Relaxed structures from a DFT study of interstitial H in amorphous InGaZnO4 (cooled at 270 K/ps)

They can include metastable forms and reference structures, such as a clean host or a free molecule. Learned potentials proposed many of the starting structures, and made any amorphous part.

A periodic cell (Ga24HIn24O96Zn24, charge -1), relaxed in r2SCAN:
169
Lattice="12.9558 0 0 0 12.9558 0 0 0 12.9558" pbc="T T T"
O 4.496 4.415 0.149
Ga 10.14 5.129 0.435
O 9.423 6.809 0.401
Zn 4.625 11.876 0.372
O 10.572 1.383 0.647
Zn 4.48 2.22 0.626
Zn 7.554 3.47 0.769
Ga 1.983 10.798 0.838
O 6.079 10.571 0.936
Ga 5.244 5.99 0.959
O 7.922 12.8 1.083
O 2.581 1.583 1.223
Zn 12.352 0.107 1.297
O 11.709 4.611 1.256
O 3.695 6.973 1.341
O 9.31 3.802 1.376
O 9.807 9.711 1.394
O 1.739 4.292 1.548
In 0.387 5.881 1.495
O 12.233 7.811 1.458
O 4.944 0.324 1.636
O 0.502 11.4 1.637
O 6.163 2.594 1.81
Ga 10.9 2.85 1.862
Zn 10.029 7.822 1.87
O 12.593 1.915 2.04
In 11.83 10.178 1.99
O 3.353 10.303 1.951
Zn 9.133 11.497 2.028
Ga 1.312 2.606 2.138
Ga 6.641 0.772 2.153
O 6.152 5.374 2.431
O 10.923 12.115 2.462
Zn 3.797 8.388 2.619
Ga 6.207 10.246 2.789
Zn 3.438 0.745 2.899
O 5.735 8.508 2.922
Ga 5.709 3.733 3.272
O 7.89 10.761 3.293
O 1.016 6.359 3.448
O 10.359 7.08 3.544
O 10.351 2.393 3.582
O 3.95 3.981 3.672
Zn 10.839 0.545 3.759
Zn 6.194 6.839 3.765
O 12.429 9.503 3.839
Ga 3.353 10.848 3.768
O 7.262 0.612 3.859
O 1.682 2.125 3.888
Zn 2.751 5.533 3.853
O 5.151 11.314 3.885
O 2.498 12.397 3.975
In 12.358 7.485 4.083
O 4.543 1.589 4.357
O 7.132 3.422 4.434
O 3.079 9.127 4.366
O 4.391 6.58 4.686
H 0.175 11.873 4.845
Ga 3.115 2.747 4.944
Ga 8.068 1.841 5.012
O 7.565 6.628 5.039
Ga 8.382 11.226 4.968
Zn 11.188 3.002 5.231
O 9.46 12.775 5.155
In 5.535 12.932 5.247
In 1.103 0.451 5.28
In 9.37 7.641 5.307
O 11.923 1.075 5.533
O 9.373 9.77 5.488
Zn 12.782 10.365 5.469
O 2.398 4.478 5.634
Ga 4.048 8.186 5.618
In 8.143 4.711 5.692
O 11.491 7.682 6.003
O 9.332 2.811 6.055
O 12.173 4.303 6.233
O 7.063 11.565 6.21
O 2.429 1.647 6.356
Zn 4.006 5.519 6.387
O 5.393 9.201 6.365
O 6.889 1.364 6.469
O 9.744 5.772 6.482
Ga 10.805 12.881 6.453
Ga 0.993 4.506 6.837
O 4.292 12.314 6.818
Ga 11.558 6.063 6.942
O 3.167 7.221 6.915
O 0.875 9.593 6.913
O 11.443 11.221 6.855
O 0.408 6.194 7.439
O 8.487 8.146 7.49
Ga 6.658 8.438 7.52
In 9.899 9.824 7.495
O 7.386 4.531 7.597
O 0.965 12.582 7.609
O 4.813 4.359 7.65
In 7.739 12.729 7.748
O 9.775 0.572 7.897
Zn 10.287 2.51 7.928
In 1.518 7.917 7.871
In 4.749 10.665 7.928
In 6.228 2.657 7.997
In 2.971 0.525 8.066
O 5.658 7.037 8.127
Zn 8.817 6.169 8.227
O 1.738 3.702 8.287
In 0.027 10.721 8.42
O 12.117 2.154 8.7
O 10.741 6.405 8.826
O 11.397 9.299 8.799
O 3.339 9.382 8.812
Ga 0.055 0.596 8.9
O 4.344 1.958 8.887
Ga 6.241 5.4 8.87
O 6.385 9.702 8.885
O 8.86 11.141 8.88
O 9.664 3.81 9.149
O 6.985 0.905 9.262
In 3.551 3.95 9.275
O 3.958 12.055 9.535
In 4.192 7.607 9.597
O 2.083 7.143 9.739
O 11.917 12.236 9.678
O 7.706 6.216 9.797
O 1.61 1.07 9.851
O 6.441 3.602 9.913
Ga 10.972 7.937 9.897
In 9.903 12.695 9.945
In 0.694 3.091 9.997
Ga 10.861 4.918 9.99
Zn 7.935 9.742 10.025
O 4.735 5.609 10.139
O 12.628 4.848 10.207
O 0.971 10.479 10.258
In 5.212 0.671 10.443
Ga 0.974 6.066 10.729
In 2.987 10.479 10.678
In 8.393 3.348 10.805
O 9.413 8.375 10.79
O 2.24 4.47 10.874
O 12.39 7.363 10.876
O 10.079 1.537 10.995
Zn 12.664 11.387 11.416
Zn 5.575 4.436 11.504
O 4.212 8.797 11.472
O 9.94 4.836 11.562
O 3.968 1.731 11.776
In 8.048 6.676 11.778
O 9.052 12.096 11.839
O 5.844 12.208 11.793
O 7.629 9.801 11.942
Zn 11.797 1.681 12.018
O 0.518 2.594 12.014
In 1.963 0.964 12.106
O 7.695 2.025 12.292
O 7.341 4.713 12.26
O 0.006 0.04 12.368
Zn 9.692 9.634 12.362
O 11.633 10.096 12.434
In 12.886 8.425 12.511
O 2.843 11.841 12.464
Ga 9.085 0.893 12.632
O 1.359 6.486 12.572
Ga 7.33 11.548 12.584
Zn 2.984 7.789 12.704
Zn 5.877 9.01 12.659
O 1.762 9.303 12.748
Zn 2.542 4.444 12.763
O 6.225 7.142 12.813

A periodic cell (Ga24HIn24O96Zn24, charge -1), relaxed in HSE06:
169
Lattice="12.9558 0 0 0 12.9558 0 0 0 12.9558" pbc="T T T"
O 4.492 4.439 0.151
Ga 10.136 5.123 0.434
O 9.413 6.796 0.402
Zn 4.632 11.901 0.367
O 10.584 1.39 0.629
Zn 4.481 2.206 0.626
Zn 7.575 3.462 0.755
Ga 1.985 10.782 0.838
Ga 5.248 6.014 0.946
O 6.076 10.585 0.936
O 7.921 12.819 1.075
O 2.593 1.578 1.217
O 11.711 4.613 1.237
Zn 12.37 0.1 1.295
O 3.713 7.002 1.332
O 9.322 3.8 1.38
O 9.832 9.722 1.397
O 1.737 4.29 1.545
In 0.382 5.867 1.485
O 12.233 7.797 1.459
O 4.957 0.336 1.645
O 0.492 11.371 1.62
O 6.174 2.608 1.81
Ga 10.922 2.847 1.843
Zn 10.022 7.826 1.855
O 12.615 1.917 1.999
In 11.825 10.189 2.027
O 3.343 10.298 1.963
Zn 9.135 11.514 2.021
Ga 1.327 2.6 2.125
Ga 6.653 0.786 2.158
O 6.138 5.405 2.427
O 10.93 12.121 2.45
Zn 3.817 8.399 2.629
Ga 6.211 10.263 2.785
Zn 3.437 0.734 2.906
O 5.749 8.528 2.941
Ga 5.708 3.77 3.249
O 7.894 10.775 3.292
O 0.992 6.342 3.435
O 10.35 7.097 3.537
O 10.398 2.4 3.56
O 3.957 3.97 3.69
Zn 10.806 0.543 3.761
Zn 2.732 5.511 3.846
Zn 6.199 6.854 3.777
O 12.432 9.486 3.848
Ga 3.355 10.847 3.771
O 7.271 0.647 3.865
O 1.686 2.109 3.874
O 5.15 11.323 3.883
O 2.482 12.382 3.97
In 12.346 7.473 4.055
O 4.529 1.559 4.378
O 7.094 3.477 4.45
O 3.092 9.134 4.385
O 4.38 6.586 4.687
Ga 3.11 2.725 4.939
H 0.176 11.869 4.866
Ga 7.99 1.903 5.023
O 7.581 6.628 5.042
Ga 8.395 11.203 4.973
O 9.508 12.703 5.141
Zn 11.176 2.983 5.231
In 1.099 0.444 5.272
In 9.381 7.628 5.304
In 5.537 12.921 5.254
O 11.927 1.063 5.546
O 9.348 9.735 5.52
Zn 12.792 10.337 5.487
O 2.378 4.458 5.627
Ga 4.052 8.184 5.63
In 8.13 4.726 5.729
O 9.303 2.819 6.028
O 11.497 7.641 5.973
O 12.155 4.29 6.244
O 7.083 11.594 6.203
O 2.41 1.632 6.35
Zn 3.978 5.503 6.368
O 5.389 9.197 6.385
Ga 10.818 12.853 6.447
O 6.86 1.379 6.474
O 9.727 5.786 6.509
Ga 0.976 4.486 6.83
O 4.301 12.313 6.828
Ga 11.552 6.046 6.938
O 3.188 7.219 6.937
O 0.865 9.558 6.942
O 11.447 11.197 6.871
O 0.403 6.175 7.424
O 8.479 8.162 7.533
Ga 6.657 8.47 7.548
In 9.9 9.822 7.511
O 7.356 4.51 7.607
O 0.978 12.558 7.62
O 4.799 4.376 7.655
In 7.746 12.747 7.74
O 9.78 0.561 7.881
In 1.512 7.877 7.855
In 4.737 10.669 7.935
Zn 10.304 2.482 7.967
In 6.197 2.658 8.006
In 2.968 0.522 8.055
O 5.689 7.075 8.203
O 1.732 3.705 8.283
Zn 8.82 6.23 8.251
In 0.033 10.702 8.43
O 12.143 2.134 8.701
O 10.749 6.402 8.842
O 11.388 9.289 8.809
O 3.359 9.383 8.824
Ga 0.077 0.579 8.903
O 4.319 1.968 8.88
Ga 6.231 5.399 8.874
O 6.4 9.77 8.868
O 8.875 11.158 8.871
O 6.935 0.897 9.228
O 9.674 3.788 9.17
In 3.538 3.957 9.262
O 3.95 12.057 9.532
In 4.165 7.602 9.604
O 2.061 7.144 9.73
O 11.935 12.221 9.669
O 1.623 1.071 9.842
O 7.729 6.135 9.827
O 6.407 3.599 9.916
Ga 10.968 7.936 9.917
In 9.933 12.674 9.933
In 0.699 3.088 9.986
Ga 10.861 4.914 9.998
Zn 7.932 9.787 10.03
O 4.715 5.611 10.13
O 12.625 4.836 10.214
O 0.991 10.481 10.251
In 5.192 0.664 10.424
Ga 0.964 6.063 10.733
In 2.993 10.484 10.668
In 8.355 3.429 10.788
O 9.399 8.367 10.796
O 2.239 4.471 10.858
O 12.377 7.354 10.903
O 10.141 1.49 10.97
Zn 12.682 11.376 11.415
Zn 5.559 4.462 11.503
O 4.197 8.804 11.468
O 9.934 4.841 11.563
O 3.974 1.708 11.777
In 8.046 6.682 11.787
O 9.043 12.112 11.823
O 5.847 12.238 11.792
O 7.63 9.835 11.943
Zn 11.831 1.654 12.013
O 0.546 2.576 11.988
In 1.977 0.961 12.095
O 7.753 2.062 12.252
O 7.322 4.731 12.272
O 0.048 0.024 12.369
Zn 9.688 9.649 12.359
O 11.623 10.083 12.391
In 12.861 8.424 12.527
O 2.85 11.819 12.467
Ga 9.123 0.914 12.579
O 1.359 6.465 12.573
Zn 5.876 9.031 12.644
Ga 7.329 11.582 12.582
Zn 2.965 7.797 12.706
Zn 2.542 4.463 12.756
O 6.235 7.164 12.803
O 1.73 9.289 12.765

A periodic cell (Ga24HIn24O96Zn24, charge -1), relaxed in r2SCAN:
169
Lattice="12.9558 0 0 0 12.9558 0 0 0 12.9558" pbc="T T T"
O 4.572 4.422 0.144
Zn 4.613 11.908 0.344
Ga 10.136 5.23 0.518
Zn 4.496 2.178 0.63
O 10.597 1.332 0.66
Zn 7.59 3.416 0.659
O 9.107 6.742 0.657
Ga 1.954 10.797 0.826
O 6.02 10.566 0.93
Ga 5.235 6.011 0.992
O 7.903 12.765 1.115
O 2.578 1.519 1.245
Zn 12.347 0.096 1.282
O 9.361 3.74 1.251
O 11.707 4.665 1.332
O 3.691 7.007 1.326
In 0.476 5.827 1.435
O 9.768 9.748 1.38
O 1.8 4.231 1.477
O 12.294 7.795 1.477
O 4.931 0.331 1.65
O 0.467 11.392 1.623
O 6.209 2.607 1.807
Ga 10.946 2.864 1.83
Zn 9.688 7.932 1.947
O 12.622 1.912 2.011
In 11.805 10.163 1.972
O 3.278 10.332 1.994
Ga 1.344 2.586 2.146
Zn 9.101 11.496 2.069
Ga 6.631 0.777 2.175
O 6.183 5.415 2.446
O 10.902 12.097 2.472
Zn 3.759 8.414 2.624
Ga 6.116 10.291 2.794
Zn 3.387 0.699 2.945
O 5.711 8.531 2.894
Ga 5.788 3.767 3.261
O 7.826 10.742 3.305
O 1.05 6.318 3.396
O 10.276 7.124 3.513
O 10.429 2.445 3.58
Zn 10.835 0.576 3.701
O 4.038 3.995 3.719
Zn 6.191 6.887 3.782
In 12.327 7.452 3.811
O 12.408 9.516 3.84
Ga 3.214 10.869 3.811
O 7.219 0.595 3.889
O 1.702 2.19 3.923
Zn 2.805 5.577 3.929
O 5.025 11.347 3.881
O 2.236 12.37 4.017
O 4.473 1.502 4.388
O 3.026 9.137 4.365
O 7.178 3.38 4.463
O 4.409 6.652 4.687
Ga 3.169 2.801 4.976
O 7.574 6.615 5.039
Ga 8.366 11.255 4.956
Ga 8.084 1.765 5.074
O 9.437 12.84 5.106
Zn 11.229 3.04 5.229
In 9.36 7.668 5.308
In 5.507 12.884 5.301
In 1.136 0.587 5.371
O 11.986 0.908 5.439
O 9.4 9.807 5.481
O 2.453 4.535 5.648
Ga 4.013 8.256 5.629
In 8.191 4.702 5.682
Zn 12.307 9.659 5.713
O 11.553 7.71 5.876
O 9.386 2.77 6.089
O 12.235 4.339 6.198
O 7.098 11.582 6.215
O 2.478 1.744 6.428
O 9.792 5.805 6.447
O 5.387 9.246 6.387
Ga 10.767 12.839 6.421
O 6.874 1.325 6.516
Zn 4.111 5.644 6.453
Ga 1.052 4.584 6.843
O 3.074 7.261 6.834
O 11.394 11.165 6.806
O 4.157 12.226 6.773
Ga 11.605 6.099 6.915
O 0.81 9.529 6.968
O 8.446 8.149 7.421
Ga 6.6 8.307 7.449
O 0.41 6.237 7.492
In 9.746 9.878 7.547
O 0.894 12.621 7.494
O 4.797 4.287 7.586
O 7.459 4.518 7.605
O 5.569 6.855 7.823
O 9.75 0.485 7.896
In 6.204 2.699 7.935
In 7.608 12.723 7.902
Zn 10.223 2.473 7.992
In 1.576 7.949 7.996
In 4.846 10.716 8.025
In 2.968 0.494 8.077
Zn 8.83 6.185 8.216
O 1.776 3.774 8.304
In 12.93 10.733 8.391
O 12.091 2.175 8.645
H 6.172 11.923 8.746
Ga 0.016 0.612 8.846
Ga 6.248 5.412 8.826
O 10.734 6.382 8.807
O 11.309 9.303 8.75
O 3.359 9.412 8.812
O 4.389 1.897 8.873
O 8.752 11.064 8.987
O 6.217 9.238 9.058
O 9.658 3.741 9.332
In 3.62 3.95 9.288
O 7.231 1.249 9.409
In 4.373 7.731 9.597
O 3.851 12.095 9.599
O 11.905 12.236 9.643
O 7.624 6.394 9.708
O 1.57 1.067 9.789
O 2.21 7.137 9.792
O 6.26 3.693 9.854
Ga 10.983 7.924 9.878
In 0.701 3.104 9.957
In 9.879 12.603 9.965
Ga 10.845 4.939 10.062
O 4.753 5.727 10.095
Zn 7.839 9.545 10.058
O 12.634 4.855 10.228
O 0.95 10.485 10.206
In 5.237 0.674 10.429
In 8.153 2.961 10.612
Ga 1.018 6.071 10.69
O 12.518 7.474 10.736
In 2.951 10.472 10.694
O 9.445 8.366 10.819
O 2.284 4.437 10.865
O 10.051 1.434 11.015
Zn 12.671 11.352 11.404
Zn 5.649 4.685 11.508
O 4.23 8.842 11.508
O 10.122 5.447 11.627
In 8.172 6.593 11.72
O 3.955 1.711 11.781
O 5.861 12.216 11.773
O 9.081 11.993 11.903
Zn 11.788 1.626 11.982
O 0.494 2.56 11.961
O 7.602 9.756 11.977
In 1.955 0.947 12.082
O 7.509 4.567 12.057
O 0.007 0.009 12.344
O 7.644 1.867 12.327
Zn 9.685 9.723 12.327
O 11.644 10.071 12.449
O 1.356 6.499 12.539
In 12.886 8.382 12.501
O 2.826 11.848 12.473
Ga 7.302 11.504 12.607
Ga 9.097 0.813 12.683
Zn 2.636 4.366 12.722
O 6.213 7.017 12.709
Zn 2.984 7.795 12.659
Zn 5.898 8.923 12.686
O 1.751 9.321 12.703

A periodic cell (Ga24HIn24O96Zn24, charge -1), relaxed in HSE06:
169
Lattice="12.9558 0 0 0 12.9558 0 0 0 12.9558" pbc="T T T"
O 4.566 4.455 0.136
Zn 4.622 11.932 0.337
Ga 10.137 5.219 0.512
O 10.607 1.344 0.638
Zn 4.492 2.159 0.633
Zn 7.606 3.412 0.65
O 9.121 6.735 0.644
Ga 1.958 10.785 0.825
O 6.019 10.577 0.929
Ga 5.237 6.034 0.983
O 7.906 12.777 1.11
O 2.585 1.513 1.243
Zn 12.364 0.094 1.28
O 9.367 3.742 1.262
O 11.708 4.657 1.315
O 3.709 7.041 1.319
In 0.467 5.812 1.433
O 9.79 9.751 1.39
O 1.79 4.226 1.469
O 12.295 7.767 1.477
O 0.466 11.373 1.615
O 4.945 0.34 1.661
O 6.214 2.619 1.806
Ga 10.958 2.858 1.819
Zn 9.682 7.926 1.937
O 12.636 1.914 1.983
In 11.802 10.181 1.994
O 3.267 10.335 2.009
Ga 1.353 2.58 2.136
Zn 9.104 11.504 2.066
Ga 6.642 0.791 2.178
O 6.163 5.436 2.445
O 10.91 12.108 2.455
Zn 3.777 8.433 2.632
Ga 6.119 10.31 2.792
O 5.722 8.554 2.92
Zn 3.383 0.695 2.956
Ga 5.78 3.79 3.246
O 7.826 10.765 3.309
O 1.024 6.305 3.391
O 10.272 7.145 3.516
O 10.46 2.44 3.564
Zn 10.817 0.567 3.715
O 4.037 3.989 3.732
Zn 6.188 6.897 3.791
In 12.315 7.449 3.791
O 12.402 9.503 3.84
Ga 3.217 10.87 3.821
O 7.232 0.635 3.893
O 1.708 2.173 3.912
Zn 2.789 5.568 3.935
O 5.024 11.36 3.881
O 2.231 12.361 4.036
O 4.466 1.488 4.405
O 3.04 9.146 4.385
O 7.149 3.43 4.474
O 4.4 6.658 4.695
Ga 3.163 2.787 4.971
O 7.587 6.621 5.034
Ga 8.374 11.241 4.966
Ga 8.021 1.827 5.083
O 9.476 12.776 5.096
Zn 11.209 3.036 5.223
In 9.365 7.662 5.309
In 5.508 12.883 5.305
In 1.135 0.578 5.373
O 11.995 0.881 5.45
O 9.377 9.782 5.511
O 2.438 4.521 5.645
Ga 4.022 8.26 5.643
In 8.173 4.724 5.706
Zn 12.314 9.635 5.719
O 11.556 7.688 5.859
O 9.36 2.776 6.071
O 12.22 4.331 6.198
O 7.105 11.617 6.208
O 2.467 1.732 6.422
Zn 4.093 5.635 6.443
O 5.392 9.248 6.404
Ga 10.775 12.806 6.418
O 6.848 1.349 6.525
O 9.783 5.813 6.456
Ga 1.036 4.568 6.836
O 11.399 11.136 6.819
O 4.181 12.236 6.793
Ga 11.598 6.09 6.905
O 3.09 7.266 6.852
O 0.801 9.504 6.991
O 8.443 8.153 7.442
O 0.402 6.223 7.473
Ga 6.601 8.321 7.475
O 0.904 12.604 7.494
O 4.787 4.298 7.594
O 7.439 4.517 7.61
In 9.755 9.864 7.562
O 5.573 6.873 7.846
O 9.751 0.471 7.884
In 6.179 2.709 7.946
In 7.607 12.743 7.896
Zn 10.228 2.446 8.017
In 1.563 7.916 7.978
In 4.855 10.721 8.031
In 2.974 0.497 8.071
Zn 8.829 6.218 8.229
O 1.769 3.775 8.297
In 12.937 10.718 8.397
O 12.106 2.154 8.643
Ga 0.033 0.596 8.842
Ga 6.24 5.421 8.831
O 10.735 6.375 8.819
O 11.31 9.287 8.762
O 3.378 9.421 8.814
H 6.195 11.925 8.755
O 4.373 1.911 8.879
O 8.767 11.071 8.976
O 6.223 9.262 9.063
O 9.657 3.717 9.35
In 3.605 3.963 9.277
O 7.204 1.268 9.393
In 4.347 7.732 9.587
O 3.864 12.1 9.593
O 11.916 12.222 9.632
O 7.622 6.38 9.722
O 1.582 1.064 9.773
O 2.179 7.143 9.782
In 0.703 3.099 9.942
O 6.243 3.707 9.854
Ga 10.979 7.915 9.896
In 9.899 12.581 9.954
Ga 10.841 4.929 10.064
O 4.735 5.74 10.085
Zn 7.842 9.57 10.064
O 12.63 4.842 10.223
O 0.972 10.495 10.198
In 5.226 0.673 10.416
In 8.124 2.98 10.598
Ga 1.005 6.065 10.694
In 2.964 10.481 10.676
O 2.28 4.437 10.849
O 12.494 7.451 10.779
O 9.441 8.363 10.827
O 10.08 1.395 10.991
Zn 12.687 11.337 11.406
Zn 5.643 4.717 11.504
O 4.215 8.846 11.495
O 10.112 5.426 11.625
In 8.175 6.581 11.723
O 3.957 1.68 11.787
O 5.872 12.246 11.774
O 0.51 2.537 11.926
O 9.081 11.995 11.896
Zn 11.808 1.599 11.972
O 7.603 9.781 11.98
In 1.963 0.944 12.072
O 7.499 4.568 12.053
O 7.684 1.881 12.307
Zn 9.687 9.73 12.332
O 0.038 12.95 12.344
O 11.647 10.06 12.438
O 1.363 6.473 12.542
In 12.872 8.375 12.523
O 2.833 11.827 12.471
Ga 7.302 11.524 12.607
Ga 9.123 0.815 12.651
Zn 2.636 4.406 12.715
O 6.228 7.029 12.706
Zn 2.97 7.802 12.658
Zn 5.898 8.936 12.661
O 1.726 9.306 12.723
